Relaxed surfaces of Ta2VO6 (P42/mnm)

Miller indices refer to the conventional cell with roughly a = 4.7 Å, c = 9.1 Å. A slab's termination, or an adsorbate's site, needn't be the most stable one. Unless it was free, the lattice is the bulk crystal's, which may come from another functional.

A (110) slab with O added as an adsorbate (73 O, 24 Ta and 12 V atoms, net moment 2 μB), relaxed in RPBE with the first 72 atoms held:
109
Lattice="9.1577 0 0 0 13.7294 0 0 0 24.5637" pbc="T T F"
O 4.579 -0.001 6.283
O 4.579 6.864 6.283
O 1.495 6.863 6.362
O 7.663 6.863 6.362
O 1.495 13.728 6.362
O 7.663 13.728 6.362
O 2.957 2.088 7.373
O 6.2 2.088 7.373
O 0 2.183 7.439
O 0 4.681 7.44
O 2.958 4.77 7.368
O 6.199 4.77 7.368
O 0 9.048 7.439
O 2.957 8.953 7.373
O 6.2 8.953 7.373
O 0 11.546 7.44
O 2.958 11.635 7.368
O 6.199 11.635 7.368
V 0 6.862 7.491
Ta 3.025 6.861 7.456
Ta 6.133 6.861 7.456
V 0 13.726 7.491
Ta 3.025 13.726 7.456
Ta 6.133 13.726 7.456
V 4.579 3.428 7.567
V 4.579 10.293 7.567
Ta 1.573 3.431 7.79
Ta 7.585 3.431 7.79
Ta 1.573 10.295 7.79
Ta 7.585 10.295 7.79
O 4.579 6.86 8.875
O 4.579 13.725 8.875
O 1.607 6.861 8.981
O 7.55 6.861 8.981
O 1.607 13.725 8.981
O 7.55 13.725 8.981
O 4.579 3.434 9.501
O 4.579 10.299 9.501
O 1.57 3.433 9.633
O 7.588 3.433 9.633
O 1.57 10.298 9.633
O 7.588 10.298 9.633
Ta 1.575 0 11.031
V 4.579 -0.001 11.032
Ta 7.582 0 11.031
O 0 1.289 11.032
O 2.978 1.428 11.025
O 6.18 1.428 11.025
V 0 3.431 11.031
Ta 3.256 3.432 11.033
Ta 5.902 3.432 11.033
O 2.977 5.436 11.038
O 6.181 5.436 11.038
O 0 5.575 11.033
Ta 1.575 6.865 11.031
V 4.579 6.864 11.032
Ta 7.582 6.865 11.031
O 0 8.154 11.032
O 2.978 8.293 11.025
O 6.18 8.293 11.025
V 0 10.296 11.031
Ta 3.256 10.297 11.033
Ta 5.902 10.297 11.033
O 2.977 12.301 11.038
O 6.181 12.301 11.038
O 0 12.44 11.033
O 1.57 3.431 12.431
O 7.588 3.431 12.431
O 1.57 10.296 12.431
O 7.588 10.296 12.431
O 4.579 3.429 12.566
O 4.579 10.293 12.566
O 1.608 0.002 13.08
O 7.55 0.002 13.08
O 1.607 6.872 13.08
O 7.55 6.872 13.08
O 4.579 6.887 13.176
O 4.579 13.712 13.177
Ta 1.575 3.435 14.266
Ta 7.582 3.435 14.266
Ta 1.57 10.3 14.274
Ta 7.588 10.3 14.274
V 4.578 10.296 14.503
V 0 0.009 14.569
O 2.971 2.103 14.634
O 6.187 2.103 14.633
O 0 2.189 14.612
O 0 4.685 14.606
O 2.973 4.766 14.631
O 6.185 4.767 14.63
V 0 6.861 14.573
Ta 3.027 6.873 14.593
Ta 6.132 6.874 14.593
O 0 9.051 14.628
O 0 11.552 14.622
Ta 3.027 13.725 14.595
Ta 6.132 13.724 14.595
O 2.954 8.957 14.694
O 6.204 8.958 14.694
O 2.957 11.641 14.692
O 6.201 11.641 14.692
V 4.579 3.432 14.921
O 1.5 0.018 15.692
O 7.658 0.018 15.692
O 1.5 6.848 15.692
O 7.658 6.848 15.693
O 4.579 0.005 15.763
O 4.579 6.864 15.762
O 4.579 3.434 16.509

A (110) slab with CO added as an adsorbate (1 C, 73 O, 24 Ta and 12 V atoms), relaxed in RPBE with the first 72 atoms held:
110
Lattice="9.1577 0 0 0 13.7294 0 0 0 24.5637" pbc="T T F"
O 4.579 -0.001 6.283
O 4.579 6.864 6.283
O 1.495 6.863 6.362
O 7.663 6.863 6.362
O 1.495 13.728 6.362
O 7.663 13.728 6.362
O 2.957 2.088 7.373
O 6.2 2.088 7.373
O 0 2.183 7.439
O 0 4.681 7.44
O 2.958 4.77 7.368
O 6.199 4.77 7.368
O 0 9.048 7.439
O 2.957 8.953 7.373
O 6.2 8.953 7.373
O 0 11.546 7.44
O 2.958 11.635 7.368
O 6.199 11.635 7.368
V 0 6.862 7.491
Ta 3.025 6.861 7.456
Ta 6.133 6.861 7.456
V 0 13.726 7.491
Ta 3.025 13.726 7.456
Ta 6.133 13.726 7.456
V 4.579 3.428 7.567
V 4.579 10.293 7.567
Ta 1.573 3.431 7.79
Ta 7.585 3.431 7.79
Ta 1.573 10.295 7.79
Ta 7.585 10.295 7.79
O 4.579 6.86 8.875
O 4.579 13.725 8.875
O 1.607 6.861 8.981
O 7.55 6.861 8.981
O 1.607 13.725 8.981
O 7.55 13.725 8.981
O 4.579 3.434 9.501
O 4.579 10.299 9.501
O 1.57 3.433 9.633
O 7.588 3.433 9.633
O 1.57 10.298 9.633
O 7.588 10.298 9.633
Ta 1.575 0 11.031
V 4.579 -0.001 11.032
Ta 7.582 0 11.031
O 0 1.289 11.032
O 2.978 1.428 11.025
O 6.18 1.428 11.025
V 0 3.431 11.031
Ta 3.256 3.432 11.033
Ta 5.902 3.432 11.033
O 2.977 5.436 11.038
O 6.181 5.436 11.038
O 0 5.575 11.033
Ta 1.575 6.865 11.031
V 4.579 6.864 11.032
Ta 7.582 6.865 11.031
O 0 8.154 11.032
O 2.978 8.293 11.025
O 6.18 8.293 11.025
V 0 10.296 11.031
Ta 3.256 10.297 11.033
Ta 5.902 10.297 11.033
O 2.977 12.301 11.038
O 6.181 12.301 11.038
O 0 12.44 11.033
O 1.57 3.431 12.431
O 7.588 3.431 12.431
O 1.57 10.296 12.431
O 7.588 10.296 12.431
O 4.579 3.429 12.566
O 4.579 10.293 12.566
O 1.604 0.016 13.078
O 7.553 0.016 13.078
O 1.604 6.86 13.078
O 7.553 6.86 13.078
O 4.578 0.019 13.179
O 4.578 6.853 13.18
Ta 1.572 3.437 14.274
Ta 7.586 3.437 14.274
Ta 1.569 10.301 14.267
Ta 7.588 10.301 14.267
V 4.579 3.433 14.5
V 0 0.007 14.573
Ta 3.022 0.009 14.595
Ta 6.135 0.01 14.595
O 0 2.191 14.63
O 0 4.688 14.622
V 0 6.865 14.571
Ta 3.022 6.864 14.596
Ta 6.135 6.863 14.596
O 2.934 8.946 14.645
O 6.224 8.946 14.644
O 0 9.053 14.626
O 0 11.553 14.62
O 2.936 11.655 14.641
O 6.222 11.656 14.64
O 2.957 2.098 14.696
O 6.201 2.098 14.696
O 2.96 4.775 14.693
O 6.198 4.774 14.694
V 4.58 10.298 14.657
O 1.498 0.005 15.699
O 7.659 0.005 15.699
O 1.497 6.864 15.698
O 7.66 6.864 15.699
O 4.579 6.883 15.767
O 4.579 13.72 15.767
C 4.588 10.296 16.734
O 4.601 10.295 17.885

A (110) slab with CO added as an adsorbate (1 C, 73 O, 24 Ta and 12 V atoms), relaxed in RPBE with the first 72 atoms held:
110
Lattice="9.1577 0 0 0 13.7294 0 0 0 24.5637" pbc="T T F"
O 4.579 -0.001 6.283
O 4.579 6.864 6.283
O 1.495 6.863 6.362
O 7.663 6.863 6.362
O 1.495 13.728 6.362
O 7.663 13.728 6.362
O 2.957 2.088 7.373
O 6.2 2.088 7.373
O 0 2.183 7.439
O 0 4.681 7.44
O 2.958 4.77 7.368
O 6.199 4.77 7.368
O 0 9.048 7.439
O 2.957 8.953 7.373
O 6.2 8.953 7.373
O 0 11.546 7.44
O 2.958 11.635 7.368
O 6.199 11.635 7.368
V 0 6.862 7.491
Ta 3.025 6.861 7.456
Ta 6.133 6.861 7.456
V 0 13.726 7.491
Ta 3.025 13.726 7.456
Ta 6.133 13.726 7.456
V 4.579 3.428 7.567
V 4.579 10.293 7.567
Ta 1.573 3.431 7.79
Ta 7.585 3.431 7.79
Ta 1.573 10.295 7.79
Ta 7.585 10.295 7.79
O 4.579 6.86 8.875
O 4.579 13.725 8.875
O 1.607 6.861 8.981
O 7.55 6.861 8.981
O 1.607 13.725 8.981
O 7.55 13.725 8.981
O 4.579 3.434 9.501
O 4.579 10.299 9.501
O 1.57 3.433 9.633
O 7.588 3.433 9.633
O 1.57 10.298 9.633
O 7.588 10.298 9.633
Ta 1.575 0 11.031
V 4.579 -0.001 11.032
Ta 7.582 0 11.031
O 0 1.289 11.032
O 2.978 1.428 11.025
O 6.18 1.428 11.025
V 0 3.431 11.031
Ta 3.256 3.432 11.033
Ta 5.902 3.432 11.033
O 2.977 5.436 11.038
O 6.181 5.436 11.038
O 0 5.575 11.033
Ta 1.575 6.865 11.031
V 4.579 6.864 11.032
Ta 7.582 6.865 11.031
O 0 8.154 11.032
O 2.978 8.293 11.025
O 6.18 8.293 11.025
V 0 10.296 11.031
Ta 3.256 10.297 11.033
Ta 5.902 10.297 11.033
O 2.977 12.301 11.038
O 6.181 12.301 11.038
O 0 12.44 11.033
O 1.57 3.431 12.431
O 7.588 3.431 12.431
O 1.57 10.296 12.431
O 7.588 10.296 12.431
O 4.579 3.429 12.566
O 4.579 10.293 12.566
O 1.609 0.018 13.079
O 7.551 0.009 13.083
O 1.609 6.857 13.079
O 7.551 6.865 13.083
O 4.588 0.015 13.183
O 4.588 6.857 13.184
Ta 1.573 3.437 14.274
Ta 7.588 3.436 14.274
Ta 1.59 10.301 14.309
Ta 7.593 10.301 14.266
V 4.583 3.432 14.502
V 4.594 10.298 14.488
V 0.006 0 14.564
Ta 3.032 0.009 14.593
Ta 6.142 0.001 14.608
O 0.004 2.189 14.631
O 0.003 4.689 14.624
V 0.006 6.873 14.564
Ta 3.032 6.863 14.594
Ta 6.142 6.87 14.608
O 2.99 8.944 14.639
O 9.145 9.043 14.592
O 9.145 11.563 14.586
O 2.993 11.656 14.636
O 2.956 2.097 14.698
O 6.208 2.095 14.701
O 2.96 4.774 14.696
O 6.204 4.776 14.698
O 6.202 8.959 14.698
O 6.198 11.642 14.696
O 1.503 6.889 15.698
O 7.671 6.871 15.704
O 1.503 13.709 15.698
O 7.671 13.727 15.704
O 4.582 0.007 15.775
O 4.582 6.867 15.775
C 1.476 10.309 16.864
O 1.388 10.315 17.997

A (110) slab with CO added as an adsorbate (1 C, 73 O, 24 Ta and 12 V atoms), relaxed in RPBE with the first 72 atoms held:
110
Lattice="9.1577 0 0 0 13.7294 0 0 0 24.5637" pbc="T T F"
O 4.579 -0.001 6.283
O 4.579 6.864 6.283
O 1.495 6.863 6.362
O 7.663 6.863 6.362
O 1.495 13.728 6.362
O 7.663 13.728 6.362
O 2.957 2.088 7.373
O 6.2 2.088 7.373
O 0 2.183 7.439
O 0 4.681 7.44
O 2.958 4.77 7.368
O 6.199 4.77 7.368
O 0 9.048 7.439
O 2.957 8.953 7.373
O 6.2 8.953 7.373
O 0 11.546 7.44
O 2.958 11.635 7.368
O 6.199 11.635 7.368
V 0 6.862 7.491
Ta 3.025 6.861 7.456
Ta 6.133 6.861 7.456
V 0 13.726 7.491
Ta 3.025 13.726 7.456
Ta 6.133 13.726 7.456
V 4.579 3.428 7.567
V 4.579 10.293 7.567
Ta 1.573 3.431 7.79
Ta 7.585 3.431 7.79
Ta 1.573 10.295 7.79
Ta 7.585 10.295 7.79
O 4.579 6.86 8.875
O 4.579 13.725 8.875
O 1.607 6.861 8.981
O 7.55 6.861 8.981
O 1.607 13.725 8.981
O 7.55 13.725 8.981
O 4.579 3.434 9.501
O 4.579 10.299 9.501
O 1.57 3.433 9.633
O 7.588 3.433 9.633
O 1.57 10.298 9.633
O 7.588 10.298 9.633
Ta 1.575 0 11.031
V 4.579 -0.001 11.032
Ta 7.582 0 11.031
O 0 1.289 11.032
O 2.978 1.428 11.025
O 6.18 1.428 11.025
V 0 3.431 11.031
Ta 3.256 3.432 11.033
Ta 5.902 3.432 11.033
O 2.977 5.436 11.038
O 6.181 5.436 11.038
O 0 5.575 11.033
Ta 1.575 6.865 11.031
V 4.579 6.864 11.032
Ta 7.582 6.865 11.031
O 0 8.154 11.032
O 2.978 8.293 11.025
O 6.18 8.293 11.025
V 0 10.296 11.031
Ta 3.256 10.297 11.033
Ta 5.902 10.297 11.033
O 2.977 12.301 11.038
O 6.181 12.301 11.038
O 0 12.44 11.033
O 1.57 3.431 12.431
O 7.588 3.431 12.431
O 1.57 10.296 12.431
O 7.588 10.296 12.431
O 4.579 3.429 12.566
O 4.579 10.293 12.566
O 1.607 0.009 13.082
O 7.55 0.009 13.082
O 1.607 6.865 13.082
O 7.551 6.865 13.081
O 4.578 0.008 13.186
O 4.579 6.863 13.186
Ta 1.573 3.437 14.274
Ta 7.585 3.436 14.274
Ta 1.572 10.302 14.271
Ta 7.586 10.301 14.271
V 4.579 3.432 14.5
V 4.579 10.296 14.537
V 0.002 0.006 14.573
Ta 3.024 0.005 14.602
Ta 6.137 0.004 14.603
O 0 2.19 14.63
O 0 4.688 14.622
V 0 6.867 14.573
Ta 3.022 6.867 14.603
Ta 6.135 6.867 14.603
O 0 9.055 14.63
O 0 11.553 14.622
O 2.956 2.096 14.696
O 6.202 2.096 14.696
O 2.959 4.776 14.694
O 6.199 4.775 14.694
O 2.945 8.953 14.678
O 6.213 8.953 14.678
O 2.948 11.648 14.677
O 6.21 11.647 14.678
O 1.497 0.004 15.704
O 7.662 0.005 15.704
O 1.496 6.865 15.704
O 7.661 6.865 15.704
O 4.579 6.876 15.775
O 4.58 13.728 15.775
O 4.578 10.29 17.044
C 4.577 10.281 18.188

A (110) slab with CO added as an adsorbate (1 C, 73 O, 24 Ta and 12 V atoms), relaxed in RPBE with the first 72 atoms held:
110
Lattice="9.1577 0 0 0 13.7294 0 0 0 24.5637" pbc="T T F"
O 4.579 -0.001 6.283
O 4.579 6.864 6.283
O 1.495 6.863 6.362
O 7.663 6.863 6.362
O 1.495 13.728 6.362
O 7.663 13.728 6.362
O 2.957 2.088 7.373
O 6.2 2.088 7.373
O 0 2.183 7.439
O 0 4.681 7.44
O 2.958 4.77 7.368
O 6.199 4.77 7.368
O 0 9.048 7.439
O 2.957 8.953 7.373
O 6.2 8.953 7.373
O 0 11.546 7.44
O 2.958 11.635 7.368
O 6.199 11.635 7.368
V 0 6.862 7.491
Ta 3.025 6.861 7.456
Ta 6.133 6.861 7.456
V 0 13.726 7.491
Ta 3.025 13.726 7.456
Ta 6.133 13.726 7.456
V 4.579 3.428 7.567
V 4.579 10.293 7.567
Ta 1.573 3.431 7.79
Ta 7.585 3.431 7.79
Ta 1.573 10.295 7.79
Ta 7.585 10.295 7.79
O 4.579 6.86 8.875
O 4.579 13.725 8.875
O 1.607 6.861 8.981
O 7.55 6.861 8.981
O 1.607 13.725 8.981
O 7.55 13.725 8.981
O 4.579 3.434 9.501
O 4.579 10.299 9.501
O 1.57 3.433 9.633
O 7.588 3.433 9.633
O 1.57 10.298 9.633
O 7.588 10.298 9.633
Ta 1.575 0 11.031
V 4.579 -0.001 11.032
Ta 7.582 0 11.031
O 0 1.289 11.032
O 2.978 1.428 11.025
O 6.18 1.428 11.025
V 0 3.431 11.031
Ta 3.256 3.432 11.033
Ta 5.902 3.432 11.033
O 2.977 5.436 11.038
O 6.181 5.436 11.038
O 0 5.575 11.033
Ta 1.575 6.865 11.031
V 4.579 6.864 11.032
Ta 7.582 6.865 11.031
O 0 8.154 11.032
O 2.978 8.293 11.025
O 6.18 8.293 11.025
V 0 10.296 11.031
Ta 3.256 10.297 11.033
Ta 5.902 10.297 11.033
O 2.977 12.301 11.038
O 6.181 12.301 11.038
O 0 12.44 11.033
O 1.57 3.431 12.431
O 7.588 3.431 12.431
O 1.57 10.296 12.431
O 7.588 10.296 12.431
O 4.579 3.429 12.566
O 4.579 10.293 12.566
O 1.609 0.004 13.082
O 7.549 0.005 13.082
O 1.609 6.871 13.082
O 7.549 6.87 13.082
O 4.58 0.003 13.188
O 4.58 6.869 13.188
Ta 1.573 3.436 14.275
Ta 7.586 3.437 14.273
Ta 1.573 10.301 14.274
Ta 7.585 10.301 14.274
V 4.579 3.433 14.499
V 4.579 10.297 14.501
V 0 0.004 14.571
Ta 3.023 0.004 14.605
Ta 6.135 0.004 14.607
O -0.001 2.19 14.625
O -0.001 4.689 14.618
V 0 6.869 14.571
Ta 3.023 6.868 14.606
Ta 6.135 6.868 14.607
O 0 9.055 14.629
O 0 11.553 14.622
O 2.957 2.094 14.689
O 6.202 2.095 14.696
O 2.96 4.778 14.688
O 6.199 4.777 14.694
O 2.955 8.96 14.695
O 6.203 8.96 14.696
O 2.959 11.641 14.693
O 6.199 11.642 14.694
O 1.496 0.003 15.703
O 7.663 0.003 15.704
O 1.495 6.867 15.703
O 7.663 6.867 15.703
O 4.579 0.005 15.778
O 4.579 6.869 15.778
O 1.539 3.294 17.992
C 1.529 3.113 19.118

A (001) slab (48 O, 16 Ta and 8 V atoms), relaxed in r2SCAN+rVV10+U:
72
Lattice="4.764 0 0 0 9.528 0 0 0 33.1655" pbc="T T F"
V 3.74 7.4 7.331
O 0.077 9.026 7.315
O 4.227 5.542 7.382
O 1.39 1.422 9.035
Ta 0.089 0.05 9.086
O 3.464 3.378 9.07
Ta 4.664 4.899 9.067
O 1.484 6.086 9.127
O 3.302 8.165 9.125
O 3.744 0.981 10.369
Ta 2.386 2.456 10.358
O 1.001 3.812 10.367
O 0.932 8.538 10.429
O 3.823 5.789 10.479
Ta 2.326 7.141 10.479
V 4.727 0.021 12.03
O 1.484 1.505 11.969
O 3.286 3.276 11.982
V 0.028 4.743 12.039
O 1.483 6.244 12.029
O 3.253 8.049 12.021
Ta 2.371 2.368 13.49
O 3.778 0.974 13.629
O 0.983 3.782 13.629
O 3.792 5.739 13.61
Ta 2.393 7.154 13.59
O 0.962 8.557 13.609
O 3.354 3.354 14.943
Ta 0.023 0.013 15.034
O 1.409 1.41 14.955
Ta 4.742 4.746 15.034
O 1.398 6.17 14.968
O 3.354 8.127 14.982
O 3.868 0.898 16.574
V 2.386 2.39 16.56
O 0.894 3.873 16.577
O 3.863 5.657 16.575
V 2.372 7.14 16.591
O 0.89 8.632 16.576
Ta 0.016 4.785 18.118
Ta 4.734 9.518 18.117
O 1.402 1.404 18.168
O 3.359 3.361 18.183
O 1.403 6.177 18.208
O 3.348 8.12 18.196
O 3.795 0.974 19.541
O 0.964 3.792 19.543
O 3.775 5.748 19.524
O 0.979 8.555 19.521
Ta 2.364 2.378 19.561
Ta 2.388 7.162 19.662
O 1.506 1.482 21.13
O 3.276 3.288 21.12
V 4.73 4.79 21.116
V 0.032 9.512 21.119
O 1.472 6.257 21.171
O 3.273 8.028 21.181
O 3.828 0.994 22.721
Ta 2.433 2.393 22.67
O 0.935 3.741 22.67
O 3.757 5.724 22.785
Ta 2.371 7.081 22.794
O 1.014 8.555 22.784
O 1.459 1.367 24.027
O 3.274 3.447 24.023
Ta 0.093 4.635 24.083
O 1.297 6.154 24.079
O 3.369 8.112 24.119
Ta 4.667 9.487 24.067
O 4.669 0.528 25.833
V 1.014 2.149 25.812
O 0.522 4.004 25.774

A (110) slab (96 O, 32 Ta and 16 V atoms), relaxed in r2SCAN+rVV10+U:
144
Lattice="9.1328 0 0 0 13.4746 0 0 0 27.765" pbc="T T F"
O 1.58 0 7.442
O 4.566 0 7.403
O 7.553 0 7.442
O 1.58 6.738 7.442
O 4.566 6.737 7.403
O 7.553 6.738 7.442
Ta 3.012 6.736 8.537
Ta 6.12 6.736 8.537
Ta 3.012 13.473 8.537
Ta 6.12 13.473 8.537
V 0 -0.001 8.721
O 0 2.14 8.705
O 2.916 2.058 8.676
O 6.216 2.058 8.676
O 0 4.596 8.706
O 2.915 4.677 8.674
O 6.217 4.677 8.674
V 0 6.736 8.721
O 2.916 8.795 8.676
O 6.216 8.795 8.676
O 0 8.878 8.705
O 0 11.334 8.706
O 2.915 11.414 8.674
O 6.217 11.414 8.674
V 4.566 3.368 8.961
V 4.566 10.106 8.961
Ta 1.548 3.367 9.052
Ta 7.585 3.367 9.052
Ta 1.548 10.105 9.052
Ta 7.585 10.105 9.052
O 4.566 6.735 9.971
O 4.566 13.472 9.971
O 1.634 6.736 10.127
O 7.499 6.736 10.127
O 1.634 13.473 10.127
O 7.499 13.473 10.127
O 1.568 3.368 10.9
O 7.564 3.368 10.9
O 1.568 10.105 10.9
O 7.564 10.105 10.9
O 4.566 3.368 11.022
O 4.566 10.105 11.022
Ta 1.55 -0.001 12.031
V 4.566 -0.001 11.999
Ta 7.583 -0.001 12.031
Ta 1.55 6.736 12.031
V 4.566 6.736 11.999
Ta 7.583 6.736 12.031
O 0 1.263 12.146
O 0 5.472 12.147
O 0 8 12.146
O 0 12.209 12.147
O 2.955 1.397 12.164
O 6.178 1.397 12.164
O 2.955 5.339 12.166
O 6.178 5.339 12.166
O 2.955 8.134 12.164
O 6.178 8.134 12.164
O 2.955 12.076 12.166
O 6.178 12.076 12.166
V 0 3.368 12.313
V 0 10.105 12.313
Ta 3.041 3.368 12.351
Ta 6.092 3.368 12.351
Ta 3.041 10.105 12.351
Ta 6.092 10.105 12.351
O 4.566 3.368 13.584
O 4.566 10.105 13.584
O 1.628 3.367 13.652
O 7.505 3.367 13.652
O 1.628 10.104 13.652
O 7.505 10.104 13.652
O 1.628 0.001 14.112
O 7.505 0.001 14.112
O 1.628 6.739 14.112
O 7.505 6.739 14.112
O 4.566 0 14.181
O 4.566 6.738 14.181
V 0 -0.001 15.45
Ta 3.041 0 15.413
Ta 6.092 0 15.413
V 0 6.737 15.45
Ta 3.041 6.737 15.413
Ta 6.092 6.737 15.413
O 2.955 1.971 15.601
O 6.177 1.971 15.601
O 0 2.104 15.619
O 0 4.633 15.616
O 2.955 4.766 15.598
O 6.178 4.766 15.598
O 2.955 8.708 15.601
O 6.177 8.708 15.601
O 0 8.842 15.619
O 0 11.37 15.616
O 2.955 11.503 15.598
O 6.178 11.503 15.598
Ta 1.55 3.369 15.733
Ta 7.583 3.369 15.733
Ta 1.55 10.106 15.733
Ta 7.583 10.106 15.733
V 4.566 3.369 15.766
V 4.566 10.106 15.766
O 4.566 6.736 16.744
O 4.566 13.473 16.744
O 1.568 -0.001 16.864
O 7.565 -0.001 16.864
O 1.568 6.736 16.864
O 7.565 6.736 16.864
O 1.632 3.37 17.638
O 7.501 3.37 17.638
O 1.632 10.108 17.638
O 7.501 10.108 17.638
O 4.566 3.372 17.793
O 4.566 10.11 17.793
Ta 1.548 0.002 18.712
Ta 7.585 0.002 18.712
Ta 1.548 6.739 18.712
Ta 7.585 6.739 18.712
V 4.566 0 18.804
V 4.566 6.737 18.804
V 0 3.371 19.044
V 0 10.108 19.044
O 0 1.231 19.057
O 2.916 1.311 19.087
O 6.216 1.311 19.087
O 2.915 5.429 19.091
O 6.218 5.429 19.091
O 0 5.512 19.061
O 0 7.969 19.057
O 2.916 8.049 19.087
O 6.216 8.049 19.087
O 0 12.25 19.061
O 2.915 12.167 19.091
O 6.218 12.167 19.091
Ta 3.012 3.371 19.227
Ta 6.121 3.371 19.227
Ta 3.012 10.108 19.227
Ta 6.121 10.108 19.227
O 1.581 3.37 20.322
O 7.552 3.37 20.322
O 1.581 10.107 20.322
O 7.552 10.107 20.322
O 4.566 3.37 20.36
O 4.566 10.107 20.36

A (103) slab (120 O, 40 Ta and 20 V atoms), relaxed in r2SCAN+rVV10+U:
180
Lattice="9.528 0 0 0 16.9608 0 0 0 26.8223" pbc="T T F"
O 1.119 1.2 7.406
O 5.883 1.2 7.406
O 1.263 9.68 7.406
O 6.027 9.68 7.406
O 1.623 6.748 7.542
O 6.387 6.748 7.542
O 0.759 15.229 7.542
O 5.523 15.229 7.542
O 1.054 4.012 7.601
O 5.817 4.012 7.601
O 1.328 12.493 7.601
O 6.092 12.493 7.601
V 0.23 8.113 8.235
V 4.994 8.113 8.235
V 2.152 16.594 8.235
V 6.916 16.594 8.235
Ta 0.24 2.474 8.368
Ta 5.004 2.474 8.368
Ta 2.275 5.299 8.401
Ta 7.039 5.299 8.401
Ta 2.142 10.954 8.368
Ta 6.906 10.954 8.368
Ta 0.107 13.779 8.401
Ta 4.871 13.779 8.401
O 3.384 3.588 8.753
O 8.148 3.588 8.753
O 3.762 12.068 8.753
O 8.526 12.068 8.753
O 3.914 6.313 9.066
O 8.678 6.313 9.066
O 3.232 14.793 9.066
O 7.996 14.793 9.066
O 3.809 0.865 9.158
O 8.573 0.865 9.158
O 3.337 9.346 9.158
O 8.101 9.346 9.158
O 0.985 2.299 10.097
O 5.749 2.299 10.097
O 1.491 5.247 10.102
O 6.255 5.247 10.102
O 1.397 10.78 10.097
O 6.161 10.78 10.097
O 0.891 13.727 10.102
O 5.655 13.727 10.102
O 0.998 7.985 10.175
O 5.762 7.985 10.175
O 1.384 16.466 10.175
O 6.148 16.466 10.175
Ta 4.689 0.7 10.843
Ta 9.453 0.7 10.843
V 2.489 3.536 10.819
V 7.253 3.536 10.819
Ta 4.756 6.433 10.824
Ta 9.52 6.433 10.824
Ta 2.457 9.181 10.843
Ta 7.221 9.181 10.843
V 4.657 12.017 10.819
V 9.421 12.017 10.819
Ta 2.39 14.914 10.824
Ta 7.154 14.914 10.824
O 3.348 7.59 11.543
O 8.112 7.59 11.543
O 3.798 16.071 11.543
O 8.562 16.071 11.543
O 3.927 4.795 11.604
O 8.691 4.795 11.604
O 3.219 13.275 11.604
O 7.983 13.275 11.604
O 3.395 1.877 11.725
O 8.159 1.877 11.725
O 3.751 10.358 11.725
O 8.515 10.358 11.725
O 0.983 0.791 12.592
O 5.747 0.791 12.592
O 0.893 6.333 12.601
O 5.657 6.333 12.601
O 1.399 9.272 12.592
O 6.163 9.272 12.592
O 1.489 14.814 12.601
O 6.253 14.814 12.601
O 1.457 3.532 12.708
O 6.221 3.532 12.708
O 0.925 12.013 12.708
O 5.689 12.013 12.708
Ta 2.351 1.941 13.401
Ta 7.115 1.941 13.401
Ta 4.733 4.733 13.423
Ta 9.497 4.733 13.423
V 2.383 7.578 13.411
V 7.147 7.578 13.411
Ta 0.031 10.422 13.401
Ta 4.795 10.422 13.401
Ta 2.413 13.213 13.423
Ta 7.177 13.213 13.423
V -0.001 16.058 13.411
V 4.763 16.058 13.411
O 3.84 3.141 14.114
O 8.604 3.141 14.114
O 3.306 11.621 14.114
O 8.07 11.621 14.114
O 3.273 0.34 14.222
O 8.037 0.34 14.222
O 3.365 5.882 14.23
O 8.129 5.882 14.23
O 3.873 8.82 14.222
O 8.637 8.82 14.222
O 3.781 14.362 14.23
O 8.545 14.362 14.23
O 1.015 4.795 15.097
O 5.779 4.795 15.097
O 1.367 13.275 15.097
O 6.131 13.275 15.097
O 1.543 1.878 15.219
O 6.307 1.878 15.219
O 0.839 10.358 15.219
O 5.603 10.358 15.219
O 1.417 7.563 15.279
O 6.181 7.563 15.279
O 0.965 16.044 15.279
O 5.729 16.044 15.279
Ta 2.373 0.239 15.999
Ta 7.137 0.239 15.999
V 0.106 3.138 16.004
V 4.87 3.138 16.004
Ta 2.308 5.973 15.98
Ta 7.072 5.973 15.98
Ta 0.009 8.72 15.999
Ta 4.773 8.72 15.999
V 2.276 11.618 16.004
V 7.04 11.618 16.004
Ta 0.074 14.453 15.98
Ta 4.838 14.453 15.98
O 3.769 7.167 16.648
O 8.533 7.167 16.648
O 3.377 15.647 16.648
O 8.141 15.647 16.648
O 3.872 1.426 16.72
O 8.636 1.426 16.72
O 3.367 4.375 16.727
O 8.131 4.375 16.727
O 3.274 9.907 16.72
O 8.038 9.907 16.72
O 3.779 12.855 16.727
O 8.543 12.855 16.727
O 1.426 5.809 17.663
O 6.19 5.809 17.663
O 0.956 14.289 17.663
O 5.72 14.289 17.663
O 1.532 0.361 17.757
O 6.296 0.361 17.757
O 0.85 8.842 17.757
O 5.614 8.842 17.757
O 1.002 3.087 18.065
O 5.766 3.087 18.065
O 1.38 11.567 18.065
O 6.144 11.567 18.065
Ta 4.657 1.375 18.421
Ta 9.421 1.375 18.421
Ta 2.489 9.856 18.421
Ta 7.252 9.856 18.421
Ta 2.622 4.2 18.456
Ta 7.386 4.2 18.456
Ta 4.524 12.68 18.456
Ta 9.288 12.68 18.456
V 4.534 7.039 18.589
V 9.298 7.039 18.589
V 2.612 15.52 18.589
V 7.375 15.52 18.589
O 3.436 2.662 19.221
O 8.2 2.662 19.221
O 3.71 11.142 19.221
O 8.474 11.142 19.221
O 3.142 8.405 19.277
O 7.906 8.405 19.277
O 4.004 16.886 19.277
O 8.768 16.886 19.277
O 3.5 5.473 19.417
O 8.264 5.473 19.417
O 3.646 13.954 19.417
O 8.41 13.954 19.417
